Relaxed structures: P63/mmc Re(10-11) on R-3m RbLaO2(10-14)

6 cells of Re(10-11) on 3 of RbLaO2(10-14), with [1-543] along [3-2-1-1]; the film is strained by +3.2% and +1.1% in the plane and −1.5% along its normal. The learned potential PET-MAD placed the film on the substrate, for up to three pairs of terminations. DFT then relaxed up to 6 Å on each side of the interface, with the rest of the substrate held and the rest of the film rigid, and the same atoms of each slab alone.

The interface (La21O42Rb21Re72), relaxed in r2SCAN+rVV10:
156
Lattice="3.7224 7.7844 0 -7.4447 7.7844 0 0 0 43.2" pbc="T T F"
Rb -3.719 4.903 6.799
Rb 0.004 4.903 6.799
Rb -3.719 12.687 6.799
O -5.585 7.276 7.001
O -1.862 7.276 7.001
O 1.86 7.276 7.001
La -0.002 0.943 7.116
La -3.724 8.727 7.116
La -0.002 8.727 7.116
O -1.861 2.611 7.299
O -5.584 10.395 7.299
O -1.861 10.395 7.299
O 0.003 1.218 9.441
O -3.72 9.002 9.441
O 0.003 9.002 9.441
La -1.864 2.841 9.667
Rb -5.58 6.656 9.735
Rb -1.858 6.656 9.735
Rb 1.865 6.656 9.735
La -5.586 10.625 9.667
La -1.864 10.625 9.667
O -3.722 4.396 9.946
O 0 4.396 9.946
O -3.722 12.181 9.946
O -1.861 2.97 12.158
O -5.583 10.754 12.158
O -1.861 10.754 12.158
Rb 0 0.664 12.396
La -3.722 4.557 12.396
La 0 4.557 12.396
Rb -3.722 8.449 12.396
Rb 0 8.449 12.396
La -3.722 12.341 12.396
O -5.583 6.144 12.634
O -1.861 6.144 12.634
O 1.861 6.144 12.634
O -3.722 4.75 14.846
O 0 4.75 14.846
O -3.722 12.534 14.846
Rb -1.861 2.445 15.084
La -5.583 6.337 15.084
La -1.861 6.337 15.084
La 1.861 6.337 15.084
Rb -5.583 10.229 15.084
Rb -1.861 10.229 15.084
O 0 0.139 15.322
O -3.722 7.923 15.322
O 0 7.924 15.322
O -5.583 6.53 17.534
O -1.861 6.53 17.534
O 1.861 6.53 17.534
La 0 0.332 17.771
Rb -3.722 4.224 17.771
Rb 0 4.224 17.771
La -3.722 8.117 17.771
La 0 8.117 17.771
Rb -3.722 12.009 17.771
O -5.583 9.703 18.009
O -1.861 9.703 18.009
O 1.861 9.703 18.009
O 0.028 0.514 20.208
O -3.748 8.328 20.21
O -0.021 8.315 20.186
La -1.86 2.129 20.409
La -1.874 9.928 20.441
Rb 1.856 6.004 20.513
La -5.6 9.903 20.488
Rb -5.567 5.973 20.564
Rb -1.917 6.011 20.561
O 0.01 3.75 20.769
O 0.006 11.485 20.823
O -3.764 11.537 20.864
O -1.792 2.179 22.712
O -1.914 10.021 22.771
Rb -0.031 7.692 23.026
O -5.655 10.089 22.95
La -0.079 3.7 23.25
Rb -3.85 7.714 23.15
Rb -3.765 15.422 23.228
La 0.041 11.268 23.332
La -3.684 11.44 23.333
O -1.651 12.906 23.743
O 1.578 5.444 23.828
O -2.02 5.597 23.776
Re 1.509 5.4 25.744
Re -1.984 6.037 25.657
Re -1.533 12.944 25.724
Re -5.846 9.868 25.917
Re -1.167 1.395 26.051
Re 0.02 7.876 26.155
Re -3.919 11.737 26.316
Re -0.707 3.904 26.363
Re -4.621 7.667 26.376
Re -2.303 8.98 26.373
Re 0.291 10.417 26.395
Re -3.523 14.319 26.511
Re -2.999 4.818 27.862
Re -1.719 11.202 27.885
Re -0.409 5.959 27.997
Re 1.966 7.301 27.957
Re -6.699 8.615 28.038
Re -4.161 9.835 28.088
Re 0.979 3.48 28.23
Re -2.738 7.347 28.268
Re -1.568 2.212 28.365
Re -5.301 6.114 28.376
Re -0.334 8.769 28.415
Re -4.043 12.644 28.579
Re -1.14 4.323 30.035
Re 0.08 10.871 30.041
Re 1.33 5.609 30.059
Re -4.85 8.188 30.075
Re -2.375 9.513 30.078
Re -3.623 14.776 30.107
Re 0.197 1.914 30.442
Re -3.504 5.757 30.415
Re -1.04 7.065 30.419
Re 1.457 8.36 30.44
Re -2.238 12.222 30.443
Re -4.769 10.932 30.472
Re -1.811 2.656 32.134
Re 0.671 3.953 32.134
Re -5.533 6.548 32.134
Re -3.052 7.846 32.134
Re -0.57 9.143 32.134
Re -4.292 13.035 32.134
Re -1.695 5.354 32.473
Re 0.786 6.651 32.473
Re 3.268 7.949 32.473
Re -5.418 9.246 32.473
Re -2.936 10.543 32.473
Re -0.455 11.841 32.473
Re -0.024 2.289 34.213
Re -3.746 6.181 34.213
Re -1.265 7.478 34.213
Re 1.217 8.776 34.213
Re -4.987 11.37 34.213
Re -2.506 12.668 34.213
Re -2.426 3.766 34.622
Re 0.056 5.063 34.622
Re 2.537 6.361 34.622
Re -6.148 7.658 34.622
Re -3.667 8.955 34.622
Re -1.185 10.253 34.622
Re -1.972 5.82 36.221
Re 0.509 7.118 36.221
Re 2.991 8.415 36.221
Re -5.695 9.713 36.221
Re -3.213 11.01 36.221
Re -0.732 12.307 36.221
Re -0.544 3.26 36.473
Re 1.938 4.558 36.473
Re -4.266 7.153 36.473
Re -1.785 8.45 36.473
Re 0.697 9.748 36.473
Re -3.025 13.64 36.473

The strained slab of P63/mmc Re(10-11) alone (Re72), relaxed in r2SCAN+rVV10:
72
Lattice="3.7224 7.7844 0 -7.4447 7.7844 0 0 0 24" pbc="T T F"
Re -1.117 1.227 6.757
Re -4.839 5.12 6.757
Re -2.358 6.417 6.757
Re 0.124 7.714 6.757
Re -6.08 10.309 6.757
Re -3.598 11.606 6.757
Re -0.953 3.882 7.086
Re 1.528 5.179 7.086
Re -4.675 7.774 7.086
Re -2.194 9.072 7.086
Re 0.288 10.369 7.086
Re -3.435 14.261 7.086
Re -2.97 4.616 8.698
Re -0.488 5.914 8.698
Re 1.993 7.211 8.698
Re -6.692 8.509 8.698
Re -4.211 9.806 8.698
Re -1.729 11.103 8.698
Re -1.599 2.146 9.05
Re 0.882 3.444 9.05
Re -5.322 6.038 9.05
Re -2.84 7.336 9.05
Re -0.359 8.633 9.05
Re -4.081 12.525 9.05
Re -1.193 4.313 10.794
Re 1.288 5.611 10.794
Re -4.915 8.205 10.794
Re -2.434 9.503 10.794
Re 0.048 10.8 10.794
Re -3.675 14.692 10.794
Re 0.155 1.84 11.154
Re -3.567 5.733 11.154
Re -1.085 7.03 11.154
Re 1.396 8.327 11.154
Re -4.808 10.922 11.154
Re -2.326 12.22 11.154
Re -1.865 2.623 12.854
Re 0.616 3.921 12.854
Re -5.587 6.515 12.854
Re -3.106 7.813 12.854
Re -0.624 9.11 12.854
Re -4.347 13.002 12.854
Re -1.749 5.321 13.193
Re 0.732 6.618 13.193
Re 3.214 7.916 13.193
Re -5.472 9.213 13.193
Re -2.99 10.511 13.193
Re -0.509 11.808 13.193
Re -0.078 2.256 14.933
Re -3.801 6.148 14.933
Re -1.319 7.446 14.933
Re 1.163 8.743 14.933
Re -5.041 11.338 14.933
Re -2.56 12.635 14.933
Re -2.48 3.733 15.342
Re 0.002 5.03 15.342
Re 2.483 6.328 15.342
Re -6.202 7.625 15.342
Re -3.721 8.923 15.342
Re -1.239 10.22 15.342
Re -2.026 5.788 16.94
Re 0.455 7.085 16.94
Re 2.937 8.382 16.94
Re -5.749 9.68 16.94
Re -3.267 10.977 16.94
Re -0.786 12.275 16.94
Re -0.598 3.228 17.193
Re 1.884 4.525 17.193
Re -4.32 7.12 17.193
Re -1.839 8.417 17.193
Re 0.643 9.715 17.193
Re -3.079 13.607 17.193
